Relaxed surfaces of CoGa3B4O12 (R-3)

Miller indices refer to the conventional cell with roughly a = 4.5 Å, c = 28.1 Å. A slab's termination, or an adsorbate's site, needn't be the most stable one. Unless it was free, the lattice is the bulk crystal's, which may come from another functional.

A (10-11) slab (16 B, 4 Co, 12 Ga and 48 O atoms), relaxed in r2SCAN with the first 34 atoms held:
80
Lattice="9.0854 0 0 -2.2714 9.4738 0 0 0 21.8125" pbc="T T F"
B 0 1.456 8.205
O 3.166 1.487 8.229
B 4.543 1.456 8.205
O 7.708 1.487 8.229
O -0.664 8.702 8.411
O 3.878 8.702 8.411
Ga 2.271 7.545 8.678
Ga 6.814 7.545 8.678
O 0.688 6.385 8.964
O 5.231 6.385 8.964
O -0.898 4.014 9.173
B 2.271 4.011 9.172
O 3.645 4.014 9.173
B 6.814 4.011 9.172
O 0.713 1.646 9.368
O 5.256 1.646 9.368
Co 2.271 0.545 9.656
Co 6.814 0.545 9.656
O 1.558 8.917 9.945
O 6.101 8.917 9.945
O -1.374 6.549 10.14
O 3.169 6.549 10.14
B 0 6.552 10.141
B 4.543 6.552 10.141
O 1.583 4.178 10.349
O 6.126 4.178 10.349
Ga 0 3.018 10.635
Ga 4.543 3.018 10.635
O 2.936 1.861 10.902
O 7.478 1.861 10.902
O -0.894 9.076 11.084
B 2.271 9.107 11.108
O 3.648 9.076 11.084
B 6.814 9.107 11.108
O -0.713 8.785 5.984
O 7.07 0.349 6.146
O 5.594 5.437 6.125
O 0.871 5.717 6.122
Co 6.705 9.448 6.067
O 3.528 3.664 6.187
O 7.625 3.98 6.245
B 6.834 5.17 6.547
B 1.706 6.596 6.596
O 0.597 1.471 6.937
Ga 6.652 2.465 6.871
Ga 2.359 2.59 6.924
O 5.082 1.518 6.984
O 1.246 7.978 7.025
B -0.069 8.496 7.128
O 2.938 6.423 7.209
O 5.939 8.327 7.22
B 4.686 8.976 7.26
Ga 4.316 4.922 7.354
O 7.532 6.078 7.368
Ga -0.007 5.031 7.673
O 1.511 3.848 8.018
O 6.028 3.793 8.093
O 0.786 6.77 11.22
O 5.303 6.714 11.295
Ga 6.821 5.532 11.64
O -0.718 4.485 11.946
Ga 2.499 5.643 11.961
B 2.128 1.587 12.053
O 0.875 2.236 12.093
O 3.877 4.141 12.103
B 6.883 2.067 12.185
O 5.568 2.585 12.288
O 1.732 9.044 12.329
Ga 4.456 7.973 12.389
Ga 0.162 8.098 12.442
O 6.217 9.091 12.376
B 5.108 3.966 12.717
B -0.02 5.393 12.766
O -0.811 6.584 13.069
O 3.287 6.9 13.128
O 2.016 0.739 13.167
Co 0.108 1.115 13.246
O 5.943 4.846 13.192
O 1.22 5.127 13.188
O 7.527 1.777 13.329

A (10-11) slab (16 B, 4 Co, 12 Ga and 48 O atoms), relaxed in r2SCAN with the first 23 atoms held:
80
Lattice="9.0854 0 0 -2.2714 9.4738 0 0 0 21.8125" pbc="T T F"
O -0.713 8.785 5.984
O 7.07 0.349 6.146
O 5.594 5.437 6.125
O 0.871 5.717 6.122
Co 6.705 9.448 6.067
O 3.528 3.664 6.186
O 7.625 3.98 6.245
B 6.834 5.17 6.547
B 1.706 6.596 6.596
O 0.597 1.471 6.937
Ga 6.652 2.465 6.871
Ga 2.359 2.59 6.924
O 5.082 1.518 6.984
O 1.246 7.978 7.025
B -0.069 8.496 7.127
O 2.938 6.423 7.209
O 5.939 8.327 7.22
B 4.686 8.976 7.259
Ga 4.316 4.922 7.354
O 7.532 6.078 7.367
Ga -0.007 5.031 7.672
O 1.511 3.848 8.018
O 6.028 3.793 8.093
O 3.116 1.351 8.206
B 0.004 1.536 8.233
B 4.513 1.482 8.182
O 7.718 1.56 8.286
O 3.831 8.866 8.318
O -0.689 8.633 8.361
Ga 6.847 7.343 8.636
Ga 2.37 7.524 8.737
O 5.203 6.33 8.809
O 0.763 6.288 8.931
O 3.536 3.985 9.147
B 2.162 4.005 9.247
B 6.725 4.018 9.231
O 8.12 4.007 9.195
O 0.725 1.603 9.377
O 5.153 1.665 9.422
Co 2.236 0.437 9.618
Co 6.761 0.642 9.687
O 1.562 8.866 9.892
O 6.001 8.934 9.889
B 4.617 6.484 10.015
O -1.3 6.508 10.14
B 0.093 6.474 10.105
O 3.263 6.578 10.173
O 1.549 4.092 10.44
O 6.043 4.228 10.394
Ga 4.356 3.004 10.567
Ga -0.086 3.165 10.703
O 7.403 1.909 11.005
O -0.977 8.955 10.961
B 6.744 8.978 11.007
O 2.87 1.59 11.103
B 2.211 9.024 11.122
O 3.608 9.228 11.096
O 0.825 6.676 11.225
O 5.378 6.712 11.165
Ga 6.804 5.536 11.697
O -0.746 4.452 12.014
B 1.961 1.395 12.121
O 0.754 2.116 12.142
O 3.792 4.142 12.065
Ga 2.507 5.666 12.101
B 6.752 2.04 12.242
Ga 4.456 7.971 12.244
O 5.447 2.579 12.298
O 1.684 8.877 12.328
O 6.163 8.984 12.305
Ga 0.044 8.073 12.405
B 5.032 3.941 12.678
B -0.051 5.388 12.807
O -0.89 6.553 13.033
O 3.412 6.892 13.133
O 1.805 0.476 13.179
O 5.856 4.827 13.175
Co -0.068 0.978 13.253
O 1.176 5.164 13.275
O 7.369 1.663 13.383

A (10-11) slab with H2O added as an adsorbate (16 B, 4 Co, 12 Ga, 2 H and 49 O atoms), relaxed in r2SCAN with the first 23 atoms held:
83
Lattice="9.0854 0 0 -2.2714 9.4738 0 0 0 21.8125" pbc="T T F"
O -0.713 8.785 5.984
O 7.07 0.349 6.146
O 5.594 5.437 6.125
O 0.871 5.717 6.122
Co 6.705 9.448 6.067
O 3.528 3.664 6.186
O 7.625 3.98 6.245
B 6.834 5.17 6.547
B 1.706 6.596 6.596
O 0.597 1.471 6.937
Ga 6.652 2.465 6.871
Ga 2.359 2.59 6.924
O 5.082 1.518 6.984
O 1.246 7.978 7.025
B -0.069 8.496 7.127
O 2.938 6.423 7.209
O 5.939 8.327 7.22
B 4.686 8.976 7.259
Ga 4.316 4.922 7.354
O 7.532 6.078 7.367
Ga -0.007 5.031 7.672
O 1.511 3.848 8.018
O 6.028 3.793 8.093
O 3.117 1.349 8.202
B -0.005 1.535 8.226
B 4.517 1.471 8.178
O 7.711 1.538 8.287
O 3.828 8.86 8.317
O -0.685 8.636 8.371
Ga 6.854 7.349 8.644
Ga 2.365 7.536 8.737
O 5.215 6.33 8.807
O 0.769 6.291 8.942
O 3.544 4.046 9.109
O -0.939 3.99 9.179
B 2.171 4.029 9.235
B 6.759 4.011 9.215
O 0.714 1.62 9.374
O 5.175 1.656 9.405
Co 2.234 0.472 9.631
Co 6.756 0.618 9.694
O 1.542 8.885 9.9
O 6.018 8.915 9.895
B 4.622 6.477 10.008
B 0.104 6.482 10.118
O -1.289 6.512 10.156
O 3.267 6.594 10.161
O 1.563 4.095 10.437
O 6.077 4.214 10.382
Ga 4.423 3.061 10.484
Ga -0.04 3.063 10.691
O 2.911 1.763 10.928
O 7.419 1.877 10.99
O -0.97 9.004 11.04
B 6.751 8.979 11.026
B 2.151 9.05 11.147
O 3.557 9.226 11.13
O 0.836 6.697 11.239
O 5.373 6.67 11.168
Ga 6.841 5.517 11.709
O 3.851 4.181 11.991
O -0.741 4.314 11.978
B 2.242 1.869 12.133
Ga 2.48 5.64 12.052
O 0.839 1.936 12.164
B 6.802 2.052 12.234
Ga 4.426 7.926 12.215
O 5.482 2.574 12.307
O 6.11 8.935 12.291
O 1.537 8.989 12.331
Ga -0.037 7.995 12.458
B 5.057 3.951 12.652
B -0.055 5.23 12.79
O -0.902 6.376 13
O 3.312 6.91 13.095
O 5.873 4.821 13.182
O 1.188 5.039 13.227
Co -0.061 0.831 13.318
H 3.798 1.66 13.253
O 2.865 1.901 13.343
O 7.458 1.701 13.359
O -0.881 9.173 13.804
H 2.102 0.282 14.117

A (10-11) slab with H2O added as an adsorbate (16 B, 4 Co, 12 Ga, 2 H and 49 O atoms), relaxed in r2SCAN with the first 23 atoms held:
83
Lattice="9.0854 0 0 -2.2714 9.4738 0 0 0 21.8125" pbc="T T F"
O -0.713 8.785 5.984
O 7.07 0.349 6.146
O 5.594 5.437 6.125
O 0.871 5.717 6.122
Co 6.705 9.448 6.067
O 3.528 3.664 6.186
O 7.625 3.98 6.245
B 6.834 5.17 6.547
B 1.706 6.596 6.596
O 0.597 1.471 6.937
Ga 6.652 2.465 6.871
Ga 2.359 2.59 6.924
O 5.082 1.518 6.984
O 1.246 7.978 7.025
B -0.069 8.496 7.127
O 2.938 6.423 7.209
O 5.939 8.327 7.22
B 4.686 8.976 7.259
Ga 4.316 4.922 7.354
O 7.532 6.078 7.367
Ga -0.007 5.031 7.672
O 1.511 3.848 8.018
O 6.028 3.793 8.093
O 3.119 1.336 8.199
B 0.008 1.522 8.232
B 4.515 1.474 8.18
O 7.718 1.555 8.294
O 3.833 8.864 8.323
O -0.691 8.631 8.363
Ga 6.855 7.356 8.649
Ga 2.394 7.509 8.75
O 5.211 6.36 8.851
O 0.781 6.297 8.964
O 3.554 4.001 9.129
B 2.175 3.988 9.236
B 6.719 4.033 9.228
O 8.115 4.027 9.173
O 0.736 1.578 9.363
O 5.15 1.653 9.419
Co 2.246 0.431 9.614
Co 6.756 0.642 9.702
O 1.548 8.802 9.923
O 5.997 8.951 9.941
B 0.089 6.408 10.129
O -1.286 6.524 10.147
B 4.635 6.51 10.065
O 3.28 6.598 10.233
O 1.575 4.015 10.417
O 6.046 4.238 10.398
Ga 4.366 3.014 10.548
Ga -0.097 3.208 10.674
O 7.402 1.925 11
O -0.971 8.999 10.989
O 2.927 1.589 11.077
B 2.204 8.962 11.147
B 6.744 9.051 11.06
O 3.591 9.231 11.136
O 5.4 6.724 11.219
O 0.786 6.379 11.321
Ga 6.822 5.546 11.733
O 0.783 2.141 12.02
O -0.707 4.52 11.963
B 1.988 1.469 12.074
O 3.825 4.161 12.096
B 6.752 2.067 12.228
O 5.426 2.563 12.272
Ga 2.682 5.708 12.272
Ga 4.561 8.06 12.297
O 1.657 8.756 12.34
O 6.205 9.097 12.364
B 0.139 5.598 12.491
Ga -0.074 8.276 12.546
B 5.067 3.914 12.686
O -0.837 6.663 12.999
O 1.863 0.64 13.217
O 5.908 4.774 13.205
O 3.554 6.977 13.246
O 1.225 5.134 13.257
Co -0.015 1.232 13.351
O 7.351 1.785 13.394
H 0.806 3.544 13.947
O 0.362 2.773 14.432
H -0.537 3.116 14.587

A (10-11) slab with H2O added as an adsorbate (16 B, 4 Co, 12 Ga, 2 H and 49 O atoms), relaxed in r2SCAN with the first 23 atoms held:
83
Lattice="9.0854 0 0 -2.2714 9.4738 0 0 0 21.8125" pbc="T T F"
O -0.713 8.785 5.984
O 7.07 0.349 6.146
O 5.594 5.437 6.125
O 0.871 5.717 6.122
Co 6.705 9.448 6.067
O 3.528 3.664 6.186
O 7.625 3.98 6.245
B 6.834 5.17 6.547
B 1.706 6.596 6.596
O 0.597 1.471 6.937
Ga 6.652 2.465 6.871
Ga 2.359 2.59 6.924
O 5.082 1.518 6.984
O 1.246 7.978 7.025
B -0.069 8.496 7.127
O 2.938 6.423 7.209
O 5.939 8.327 7.22
B 4.686 8.976 7.259
Ga 4.316 4.922 7.354
O 7.532 6.078 7.367
Ga -0.007 5.031 7.672
O 1.511 3.848 8.018
O 6.028 3.793 8.093
O 3.113 1.352 8.204
B 0.003 1.539 8.228
B 4.51 1.476 8.179
O 7.72 1.56 8.279
O 3.833 8.855 8.313
O -0.693 8.632 8.36
Ga 6.847 7.347 8.644
Ga 2.359 7.519 8.729
O 5.198 6.325 8.812
O 0.752 6.298 8.956
O 3.536 3.975 9.144
B 2.167 4.012 9.243
B 6.726 4.019 9.231
O 8.122 4.003 9.188
O 0.72 1.616 9.377
O 5.158 1.65 9.417
Co 2.228 0.432 9.622
Co 6.778 0.624 9.67
O 1.562 8.871 9.85
O 6.027 8.908 9.89
B 4.604 6.456 10.014
B 0.084 6.507 10.134
O -1.308 6.517 10.154
O 3.244 6.536 10.16
O 1.55 4.122 10.441
O 6.041 4.228 10.391
Ga 4.36 2.985 10.559
Ga -0.085 3.123 10.675
O 7.394 1.885 10.991
O -0.954 8.965 10.998
B 6.774 8.951 11.016
O 3.629 9.188 11.034
O 2.846 1.601 11.083
B 2.223 9.058 11.06
O 5.341 6.68 11.178
O 0.826 6.709 11.258
Ga 6.801 5.535 11.713
O 3.776 4.133 12.044
O -0.772 4.372 11.981
Ga 2.431 5.603 11.967
B 1.948 1.356 12.104
O 0.74 2.078 12.125
B 6.745 2.026 12.227
Ga 4.429 7.954 12.216
O 5.44 2.573 12.284
O 6.155 8.947 12.307
O 1.708 9.004 12.262
Ga 0.151 8.061 12.63
B 5.012 3.931 12.667
B -0.105 5.307 12.78
O -0.958 6.449 12.987
O 3.294 6.899 13.075
O 1.803 0.471 13.199
Co -0.08 0.95 13.245
O 5.824 4.817 13.181
O 1.139 5.104 13.248
O 7.354 1.635 13.368
H 2.067 7.487 13.954
O 1.126 7.617 14.323
H 0.899 6.707 14.572

A (10-11) slab with H2O added as an adsorbate (16 B, 4 Co, 12 Ga, 2 H and 49 O atoms), relaxed in r2SCAN with the first 23 atoms held:
83
Lattice="9.0854 0 0 -2.2714 9.4738 0 0 0 21.8125" pbc="T T F"
O -0.713 8.785 5.984
O 7.07 0.349 6.146
O 5.594 5.437 6.125
O 0.871 5.717 6.122
Co 6.705 9.448 6.067
O 3.528 3.664 6.186
O 7.625 3.98 6.245
B 6.834 5.17 6.547
B 1.706 6.596 6.596
O 0.597 1.471 6.937
Ga 6.652 2.465 6.871
Ga 2.359 2.59 6.924
O 5.082 1.518 6.984
O 1.246 7.978 7.025
B -0.069 8.496 7.127
O 2.938 6.423 7.209
O 5.939 8.327 7.22
B 4.686 8.976 7.259
Ga 4.316 4.922 7.354
O 7.532 6.078 7.367
Ga -0.007 5.031 7.672
O 1.511 3.848 8.018
O 6.028 3.793 8.093
O 3.115 1.351 8.203
B 0.004 1.538 8.231
B 4.512 1.484 8.182
O 7.717 1.563 8.284
O 3.83 8.866 8.316
O -0.69 8.631 8.361
Ga 6.843 7.343 8.634
Ga 2.367 7.528 8.734
O 5.194 6.321 8.798
O 0.76 6.291 8.934
O 3.532 3.979 9.155
B 6.725 4.011 9.233
O 8.12 4.004 9.206
B 2.158 4.004 9.251
O 0.724 1.601 9.374
O 5.148 1.665 9.423
Co 2.233 0.442 9.614
Co 6.76 0.646 9.683
O 1.558 8.867 9.89
O 6 8.929 9.881
B 4.61 6.469 10.004
O -1.304 6.511 10.143
B 0.09 6.475 10.107
O 3.257 6.576 10.174
O 1.544 4.096 10.442
O 6.04 4.222 10.394
Ga 4.338 2.991 10.579
Ga -0.083 3.158 10.727
O 7.394 1.907 11.01
O -0.976 8.963 10.956
B 6.745 8.985 10.998
O 2.852 1.594 11.108
O 5.375 6.693 11.149
B 2.213 9.028 11.114
O 3.608 9.228 11.08
O 0.817 6.679 11.231
Ga 6.801 5.52 11.678
O -0.738 4.481 12.03
B 1.923 1.395 12.115
O 0.708 2.078 12.135
O 3.792 4.154 12.073
Ga 2.517 5.68 12.11
Ga 4.466 7.971 12.203
B 6.751 2.027 12.254
O 5.441 2.585 12.304
O 1.696 8.881 12.325
O 6.161 8.963 12.286
Ga 0.049 8.092 12.396
B 5.036 3.944 12.679
B -0.045 5.422 12.817
O -0.881 6.588 13.066
O 3.44 6.91 13.142
O 1.814 0.468 13.187
O 5.861 4.833 13.178
Co -0.062 0.908 13.326
O 1.184 5.198 13.292
O 7.334 1.625 13.395
H 6.505 8.435 14.909
O 6.291 9.38 14.921
H 7.612 0.002 15.082

A (10-11) slab with H2O added as an adsorbate (16 B, 4 Co, 12 Ga, 2 H and 49 O atoms), relaxed in r2SCAN with the first 23 atoms held:
83
Lattice="9.0854 0 0 -2.2714 9.4738 0 0 0 21.8125" pbc="T T F"
O -0.713 8.785 5.984
O 7.07 0.349 6.146
O 5.594 5.437 6.125
O 0.871 5.717 6.122
Co 6.705 9.448 6.067
O 3.528 3.664 6.186
O 7.625 3.98 6.245
B 6.834 5.17 6.547
B 1.706 6.596 6.596
O 0.597 1.471 6.937
Ga 6.652 2.465 6.871
Ga 2.359 2.59 6.924
O 5.082 1.518 6.984
O 1.246 7.978 7.025
B -0.069 8.496 7.127
O 2.938 6.423 7.209
O 5.939 8.327 7.22
B 4.686 8.976 7.259
Ga 4.316 4.922 7.354
O 7.532 6.078 7.367
Ga -0.007 5.031 7.672
O 1.511 3.848 8.018
O 6.028 3.793 8.093
O 3.115 1.331 8.196
B 0.005 1.53 8.233
B 4.511 1.472 8.178
O 7.717 1.559 8.293
O 3.831 8.861 8.321
O -0.691 8.63 8.364
Ga 6.859 7.369 8.653
Ga 2.383 7.536 8.725
O 5.212 6.358 8.824
O 0.785 6.302 8.966
O 3.553 3.98 9.132
O -0.965 4.03 9.182
B 2.177 3.988 9.236
B 6.724 4.029 9.225
O 0.734 1.597 9.365
O 5.147 1.644 9.417
Co 2.233 0.437 9.621
Co 6.758 0.642 9.704
O 1.534 8.799 9.918
O 6.001 8.949 9.929
B 4.635 6.497 10.034
B 0.096 6.41 10.128
O -1.274 6.537 10.159
O 3.267 6.553 10.188
O 1.574 4.048 10.422
O 6.042 4.238 10.388
Ga 4.354 2.973 10.557
Ga -0.102 3.194 10.696
O 7.4 1.935 11
O -0.988 9.021 11.006
O 2.902 1.6 11.072
B 2.2 8.966 11.138
B 6.719 9.04 11.076
O 3.587 9.211 11.115
O 5.381 6.712 11.186
O 0.81 6.351 11.328
Ga 6.779 5.518 11.701
O -0.714 4.564 11.972
Ga 2.682 5.717 12.02
B 1.968 1.504 12.087
O 0.773 2.177 12.058
O 3.785 4.14 12.069
B 6.769 2.088 12.252
O 5.42 2.576 12.268
Ga 4.552 8.047 12.303
O 1.65 8.768 12.328
O 6.171 9.05 12.362
B 0.071 5.666 12.471
Ga -0.091 8.359 12.587
B 5.037 3.918 12.673
O -0.813 6.719 12.996
O 3.473 6.929 13.132
O 1.891 0.675 13.24
O 5.853 4.81 13.175
O 1.217 5.203 13.264
Co 0.008 1.269 13.431
O 7.367 1.843 13.405
H 1.057 4.34 13.703
O 0.495 2.534 14.6
H 1.375 2.269 14.903

A (10-11) slab with NH3 added as an adsorbate (16 B, 4 Co, 12 Ga, 3 H, 1 N and 48 O atoms), relaxed in r2SCAN with the first 23 atoms held:
84
Lattice="9.0854 0 0 -2.2714 9.4738 0 0 0 21.8125" pbc="T T F"
O -0.713 8.785 5.984
O 7.07 0.349 6.146
O 5.594 5.437 6.125
O 0.871 5.717 6.122
Co 6.705 9.448 6.067
O 3.528 3.664 6.186
O 7.625 3.98 6.245
B 6.834 5.17 6.547
B 1.706 6.596 6.596
O 0.597 1.471 6.937
Ga 6.652 2.465 6.871
Ga 2.359 2.59 6.924
O 5.082 1.518 6.984
O 1.246 7.978 7.025
B -0.069 8.496 7.127
O 2.938 6.423 7.209
O 5.939 8.327 7.22
B 4.686 8.976 7.259
Ga 4.316 4.922 7.354
O 7.532 6.078 7.367
Ga -0.007 5.031 7.672
O 1.511 3.848 8.018
O 6.028 3.793 8.093
O 3.115 1.352 8.209
B 0.003 1.537 8.233
B 4.513 1.489 8.186
O 7.716 1.558 8.286
O 3.829 8.865 8.317
O -0.69 8.634 8.361
Ga 6.85 7.345 8.639
Ga 2.362 7.538 8.729
O 5.203 6.328 8.804
O 0.754 6.296 8.929
O 3.544 3.989 9.14
O -0.952 4.008 9.182
B 2.173 4.006 9.243
B 6.742 4.024 9.214
O 0.719 1.609 9.38
O 5.153 1.669 9.424
Co 2.229 0.442 9.624
Co 6.756 0.641 9.687
O 1.553 8.87 9.902
O 6 8.931 9.892
B 4.614 6.486 10.006
O -1.307 6.507 10.148
B 0.08 6.472 10.102
O 3.256 6.583 10.159
O 1.547 4.115 10.433
O 6.071 4.228 10.382
Ga 4.447 3.074 10.583
Ga -0.089 3.17 10.7
O 7.4 1.902 10.999
O -0.986 8.956 10.979
B 6.732 8.964 11.017
O 2.841 1.582 11.108
B 2.203 9.036 11.128
O 3.601 9.222 11.1
O 0.822 6.671 11.223
O 5.373 6.711 11.155
Ga 6.755 5.479 11.716
O 3.782 4.192 11.996
O -0.746 4.463 12.018
Ga 2.477 5.644 11.995
B 1.932 1.388 12.107
O 0.732 2.123 12.144
B 6.707 2.031 12.219
Ga 4.43 7.94 12.236
O 5.414 2.537 12.264
O 1.674 8.892 12.34
O 6.147 8.966 12.314
Ga 0.044 8.064 12.406
B -0.039 5.384 12.819
B 4.867 3.928 12.937
O -0.848 6.554 13.085
O 3.373 6.853 13.111
O 1.787 0.499 13.2
Co -0.102 0.982 13.24
O 5.844 4.832 13.186
O 1.199 5.126 13.265
O 7.339 1.666 13.375
H 3.748 2.533 14.238
N 4.189 3.444 14.33
H 3.483 4.123 14.61
H 4.905 3.395 15.048

A (10-11) slab with NH3 added as an adsorbate (16 B, 4 Co, 12 Ga, 3 H, 1 N and 48 O atoms), relaxed in r2SCAN with the first 23 atoms held:
84
Lattice="9.0854 0 0 -2.2714 9.4738 0 0 0 21.8125" pbc="T T F"
O -0.713 8.785 5.984
O 7.07 0.349 6.146
O 5.594 5.437 6.125
O 0.871 5.717 6.122
Co 6.705 9.448 6.067
O 3.528 3.664 6.186
O 7.625 3.98 6.245
B 6.834 5.17 6.547
B 1.706 6.596 6.596
O 0.597 1.471 6.937
Ga 6.652 2.465 6.871
Ga 2.359 2.59 6.924
O 5.082 1.518 6.984
O 1.246 7.978 7.025
B -0.069 8.496 7.127
O 2.938 6.423 7.209
O 5.939 8.327 7.22
B 4.686 8.976 7.259
Ga 4.316 4.922 7.354
O 7.532 6.078 7.367
Ga -0.007 5.031 7.672
O 1.511 3.848 8.018
O 6.028 3.793 8.093
O 3.115 1.35 8.203
B 0.004 1.538 8.232
B 4.512 1.484 8.181
O 7.717 1.563 8.284
O 3.829 8.866 8.316
O -0.69 8.631 8.361
Ga 6.842 7.343 8.633
Ga 2.365 7.53 8.732
O 5.193 6.319 8.795
O 0.756 6.292 8.934
O 3.533 3.977 9.155
B 6.726 4.008 9.233
O 8.121 4.003 9.209
B 2.159 4.007 9.251
O 0.725 1.603 9.374
O 5.149 1.664 9.423
Co 2.231 0.443 9.614
Co 6.761 0.646 9.683
O 1.556 8.866 9.891
O 5.999 8.926 9.881
B 4.606 6.466 9.999
O -1.307 6.512 10.144
B 0.088 6.475 10.107
O 3.254 6.576 10.168
O 1.546 4.107 10.442
O 6.039 4.217 10.394
Ga 4.334 2.984 10.58
Ga -0.079 3.16 10.732
O 7.396 1.903 11.012
O -0.978 8.967 10.959
B 6.742 8.98 11.001
O 2.851 1.596 11.104
O 5.368 6.685 11.146
B 2.213 9.029 11.113
O 3.607 9.227 11.079
O 0.814 6.677 11.232
Ga 6.795 5.515 11.669
O -0.74 4.492 12.03
B 1.918 1.407 12.112
O 0.708 2.092 12.133
O 3.791 4.147 12.074
Ga 2.509 5.669 12.101
Ga 4.456 7.963 12.201
B 6.756 2.02 12.257
O 5.445 2.582 12.306
O 1.698 8.882 12.325
O 6.154 8.945 12.285
Ga 0.05 8.096 12.391
B 5.037 3.94 12.676
B -0.047 5.43 12.821
O -0.878 6.598 13.076
O 3.432 6.897 13.136
O 1.82 0.478 13.189
O 5.86 4.833 13.177
Co -0.06 0.889 13.333
O 1.18 5.196 13.297
O 7.333 1.618 13.399
H 6.509 8.277 14.696
N 6.369 9.268 14.894
H 5.403 9.417 15.175
H 0.16 0.03 15.674

A (10-11) slab with NH3 added as an adsorbate (16 B, 4 Co, 12 Ga, 3 H, 1 N and 48 O atoms), relaxed in r2SCAN with the first 23 atoms held:
84
Lattice="9.0854 0 0 -2.2714 9.4738 0 0 0 21.8125" pbc="T T F"
O -0.713 8.785 5.984
O 7.07 0.349 6.146
O 5.594 5.437 6.125
O 0.871 5.717 6.122
Co 6.705 9.448 6.067
O 3.528 3.664 6.186
O 7.625 3.98 6.245
B 6.834 5.17 6.547
B 1.706 6.596 6.596
O 0.597 1.471 6.937
Ga 6.652 2.465 6.871
Ga 2.359 2.59 6.924
O 5.082 1.518 6.984
O 1.246 7.978 7.025
B -0.069 8.496 7.127
O 2.938 6.423 7.209
O 5.939 8.327 7.22
B 4.686 8.976 7.259
Ga 4.316 4.922 7.354
O 7.532 6.078 7.367
Ga -0.007 5.031 7.672
O 1.511 3.848 8.018
O 6.028 3.793 8.093
O 3.116 1.33 8.197
B 0.006 1.528 8.233
B 4.512 1.47 8.179
O 7.717 1.558 8.295
O 3.832 8.861 8.322
O -0.691 8.63 8.364
Ga 6.857 7.368 8.655
Ga 2.383 7.533 8.728
O 5.21 6.354 8.826
O 0.781 6.304 8.966
O 3.555 3.982 9.129
O -0.966 4.029 9.181
B 2.179 3.991 9.234
B 6.723 4.026 9.225
O 0.736 1.595 9.364
O 5.15 1.643 9.417
Co 2.235 0.437 9.622
Co 6.759 0.639 9.707
O 1.536 8.798 9.922
O 6.002 8.944 9.934
B 4.632 6.492 10.035
B 0.094 6.412 10.13
O -1.276 6.536 10.161
O 3.266 6.554 10.193
O 1.576 4.052 10.419
O 6.044 4.229 10.389
Ga 4.353 2.973 10.553
Ga -0.098 3.203 10.69
O 7.401 1.93 11.008
O -0.985 9.021 11.01
O 2.912 1.6 11.069
B 2.201 8.966 11.143
B 6.722 9.034 11.082
O 3.589 9.209 11.12
O 5.379 6.701 11.188
O 0.808 6.356 11.328
Ga 6.782 5.515 11.697
O 0.781 2.177 12.032
O -0.715 4.565 11.974
Ga 2.676 5.712 12.043
B 1.979 1.512 12.085
O 3.794 4.142 12.067
B 6.767 2.091 12.253
O 5.419 2.57 12.272
Ga 4.557 8.039 12.299
O 1.649 8.773 12.333
O 6.177 9.034 12.367
B 0.086 5.662 12.477
Ga -0.093 8.366 12.591
B 5.04 3.915 12.673
O -0.796 6.718 13.014
O 3.48 6.93 13.142
O 1.894 0.698 13.244
O 5.864 4.799 13.181
O 1.225 5.173 13.253
Co 0.017 1.323 13.426
O 7.369 1.863 13.414
H 1.06 4.267 13.691
N 0.516 2.758 14.498
H -0.336 3.027 14.987
H 1.164 2.387 15.193

A (10-11) slab with NH3 added as an adsorbate (16 B, 4 Co, 12 Ga, 3 H, 1 N and 48 O atoms), relaxed in r2SCAN with the first 23 atoms held:
84
Lattice="9.0854 0 0 -2.2714 9.4738 0 0 0 21.8125" pbc="T T F"
O -0.713 8.785 5.984
O 7.07 0.349 6.146
O 5.594 5.437 6.125
O 0.871 5.717 6.122
Co 6.705 9.448 6.067
O 3.528 3.664 6.186
O 7.625 3.98 6.245
B 6.834 5.17 6.547
B 1.706 6.596 6.596
O 0.597 1.471 6.937
Ga 6.652 2.465 6.871
Ga 2.359 2.59 6.924
O 5.082 1.518 6.984
O 1.246 7.978 7.025
B -0.069 8.496 7.127
O 2.938 6.423 7.209
O 5.939 8.327 7.22
B 4.686 8.976 7.259
Ga 4.316 4.922 7.354
O 7.532 6.078 7.367
Ga -0.007 5.031 7.672
O 1.511 3.848 8.018
O 6.028 3.793 8.093
O 3.12 1.338 8.198
B 0.009 1.523 8.233
B 4.516 1.475 8.18
O 7.719 1.555 8.293
O 3.833 8.862 8.323
O -0.691 8.632 8.362
Ga 6.843 7.354 8.645
O 5.196 6.351 8.846
Ga 2.39 7.506 8.75
O 0.772 6.3 8.958
O 3.552 3.995 9.132
B 2.174 3.987 9.238
B 6.722 4.027 9.229
O 8.118 4.023 9.176
O 0.737 1.579 9.365
O 5.153 1.652 9.42
Co 2.248 0.433 9.611
Co 6.761 0.641 9.698
O 1.552 8.805 9.92
O 6.001 8.939 9.924
B 0.069 6.422 10.116
O -1.305 6.522 10.135
B 4.629 6.494 10.065
O 3.272 6.582 10.243
O 1.574 4.021 10.42
O 6.05 4.229 10.4
Ga 4.368 3.011 10.55
Ga -0.093 3.207 10.686
O 7.412 1.92 11.004
O -0.966 8.999 10.978
B 6.748 9.035 11.044
O 2.92 1.59 11.081
B 2.214 8.966 11.141
O 3.601 9.226 11.125
O 5.396 6.704 11.215
O 0.762 6.425 11.306
Ga 6.829 5.54 11.74
O -0.688 4.529 11.966
B 1.985 1.464 12.08
O 0.788 2.15 12.055
O 3.834 4.157 12.1
B 6.76 2.047 12.235
O 5.434 2.552 12.276
Ga 2.71 5.728 12.26
Ga 4.574 8.061 12.286
O 1.672 8.764 12.337
O 6.209 9.068 12.342
B 0.147 5.62 12.486
Ga -0.056 8.256 12.512
B 5.078 3.903 12.686
O -0.847 6.667 12.999
O 1.871 0.619 13.217
O 5.916 4.762 13.211
O 1.249 5.206 13.244
O 3.582 6.986 13.256
Co -0.01 1.19 13.363
O 7.349 1.741 13.399
H 0.761 3.473 14.002
N 0.405 2.651 14.531
H -0.466 2.944 14.967
H 1.089 2.418 15.245
